Relaxed point defects in Fe3Co4 (I4/mmm)

Each is one defect in a periodic cell, named by the atoms that it adds and removes. Nearby atoms may have rearranged, and its site needn't be the most stable one. Unless it was free, the lattice is the bulk crystal's, which may come from another functional.

One Fe vacancy (Co48Fe35, net moment 189.6 μB), relaxed in r2SCAN:
83
Lattice="5.6576 8.4863 0 5.6576 -8.4863 0 -1.4144 4.2432 -9.9053" pbc="T T T"
Fe 4.244 -4.244 -9.896
Fe 4.24 -1.412 -9.904
Fe 1.412 1.416 -9.896
Fe 4.242 1.416 -9.897
Fe 7.07 1.416 -9.897
Fe 7.072 4.243 -9.903
Fe 1.408 7.072 -9.902
Fe 4.247 7.071 -9.904
Fe 7.073 7.071 -9.904
Fe 4.243 9.903 -9.899
Co 5.645 -2.828 -8.485
Co 2.828 -0.008 -8.482
Co 5.646 -0.008 -8.481
Co -0.01 2.839 -8.481
Co 2.827 2.834 -8.49
Co 5.665 2.838 -8.481
Co 8.486 2.837 -8.484
Co 2.827 5.659 -8.492
Co 5.668 5.657 -8.484
Co 8.488 5.657 -8.503
Co 2.828 8.486 -8.49
Co 5.663 8.481 -8.483
Fe 7.063 -1.415 -7.055
Fe 1.412 1.413 -7.055
Fe 4.242 1.408 -7.055
Fe 7.07 1.421 -7.054
Fe 1.398 4.246 -7.058
Fe 4.251 4.244 -7.058
Fe 4.248 7.073 -7.057
Fe 4.243 9.916 -7.058
Co 4.192 -4.193 -6.995
Fe 4.198 -1.475 -7.011
Fe 7.135 4.287 -7.012
Fe 7.105 7.039 -7.016
Co 5.659 -2.83 -5.66
Co 2.827 0.003 -5.659
Co 5.648 -0.005 -5.676
Co 8.486 -0.006 -5.678
Co -0.007 2.836 -5.676
Co 2.827 2.836 -5.68
Co 5.662 2.839 -5.677
Co 8.488 2.823 -5.658
Co 2.83 5.656 -5.682
Co 5.658 5.658 -5.661
Co 5.659 8.484 -5.677
Co 4.224 -4.224 -4.272
Co 4.234 -1.417 -4.252
Co 7.075 4.251 -4.252
Co 7.08 7.065 -4.257
Co 7.07 -1.417 -4.236
Co 1.407 1.426 -4.238
Co 4.245 1.425 -4.236
Co 7.071 1.411 -4.239
Co 9.902 1.408 -4.236
Co 1.416 4.246 -4.233
Co 4.238 4.246 -4.231
Co 4.239 7.07 -4.233
Fe 5.64 -5.643 -2.864
Fe 2.827 -2.826 -2.87
Fe 5.641 -2.828 -2.86
Fe 2.828 -0.006 -2.861
Fe 5.645 -0.008 -2.859
Fe 5.668 2.839 -2.858
Fe 8.487 2.842 -2.863
Fe 5.668 5.658 -2.859
Fe 5.668 8.477 -2.859
Fe 8.486 0 -2.849
Fe 2.827 2.83 -2.848
Fe 2.828 5.659 -2.847
Co 4.238 -4.238 -1.413
Co 7.066 -4.24 -1.412
Co 1.415 -1.414 -1.411
Co 4.239 -1.414 -1.411
Co 7.068 -1.415 -1.412
Co 1.409 1.417 -1.417
Co 4.243 1.417 -1.415
Co 7.072 1.415 -1.417
Co 9.902 1.414 -1.419
Co 4.244 4.245 -1.41
Co 7.075 4.247 -1.411
Co 4.245 7.071 -1.41
Fe 2.822 0.006 0.001
Fe 5.66 0.003 0.001

One Co vacancy (Co47Fe36, net moment 190.5 μB), relaxed in r2SCAN:
83
Lattice="5.6576 8.4863 0 5.6576 -8.4863 0 -1.4144 4.2432 -9.9053" pbc="T T T"
Fe 4.243 -1.413 -9.902
Fe 1.413 1.416 -9.903
Fe 4.243 1.417 -9.904
Fe 7.069 1.413 -9.903
Fe 1.409 7.074 -9.903
Fe 7.073 7.07 -9.903
Fe 4.247 9.897 -9.902
Co 5.654 -2.831 -8.491
Co 2.828 0.001 -8.486
Co 5.658 0.001 -8.486
Co -0.002 2.831 -8.491
Co 2.826 2.832 -8.492
Co 5.66 2.831 -8.492
Co 8.489 2.83 -8.491
Co 2.826 5.657 -8.492
Co 5.661 5.656 -8.492
Co 8.489 5.654 -8.491
Co 2.828 8.485 -8.487
Co 5.66 8.485 -8.486
Fe 4.243 1.414 -7.055
Fe 4.243 4.244 -7.055
Fe 4.243 7.072 -7.055
Fe 4.243 -4.244 -7.034
Fe 4.243 -1.424 -7.041
Fe 7.059 -1.425 -7.044
Fe 1.402 1.425 -7.043
Fe 7.084 1.424 -7.043
Fe 1.403 4.244 -7.044
Fe 7.084 4.243 -7.044
Fe 7.085 7.061 -7.043
Fe 4.243 9.91 -7.042
Co 2.826 0.008 -5.668
Co 5.66 0.008 -5.668
Co 8.484 -0.008 -5.668
Co 2.832 2.831 -5.672
Co 5.654 2.83 -5.672
Co 2.833 5.656 -5.672
Co 5.654 5.656 -5.672
Co 5.661 8.479 -5.669
Co 2.838 -2.838 -5.647
Co 5.649 -2.837 -5.648
Co -0.009 2.838 -5.648
Co 8.496 2.837 -5.648
Co 4.243 -1.411 -4.246
Co 7.068 -1.419 -4.228
Co 1.41 1.42 -4.228
Co 4.243 1.419 -4.225
Co 7.077 1.419 -4.228
Co 9.901 1.411 -4.246
Co 1.415 4.244 -4.245
Co 4.243 4.243 -4.224
Co 7.071 4.243 -4.245
Co 4.243 7.067 -4.226
Co 7.076 7.067 -4.228
Fe 5.619 -5.618 -2.889
Fe 2.867 -2.868 -2.889
Fe 5.618 -2.867 -2.889
Fe 8.525 2.868 -2.889
Fe 2.827 -0.004 -2.847
Fe 5.659 -0.004 -2.847
Fe 8.486 0.004 -2.847
Fe 2.823 2.829 -2.847
Fe 5.663 2.829 -2.847
Fe 2.823 5.658 -2.847
Fe 5.663 5.657 -2.847
Fe 5.659 8.491 -2.848
Co 4.243 -4.243 -1.403
Co 7.062 -4.243 -1.417
Co 1.421 -1.422 -1.42
Co 4.243 -1.422 -1.419
Co 7.065 -1.421 -1.42
Co 1.406 1.422 -1.42
Co 4.243 1.416 -1.412
Co 7.08 1.421 -1.42
Co 9.901 1.422 -1.419
Co 4.243 4.243 -1.41
Co 7.082 4.243 -1.417
Co 4.244 7.069 -1.412
Fe 0.001 0 -0.005
Fe 2.827 0 -0.003
Fe 5.658 0 -0.003
Fe 8.487 0 -0.003
Fe 5.661 2.829 0.001
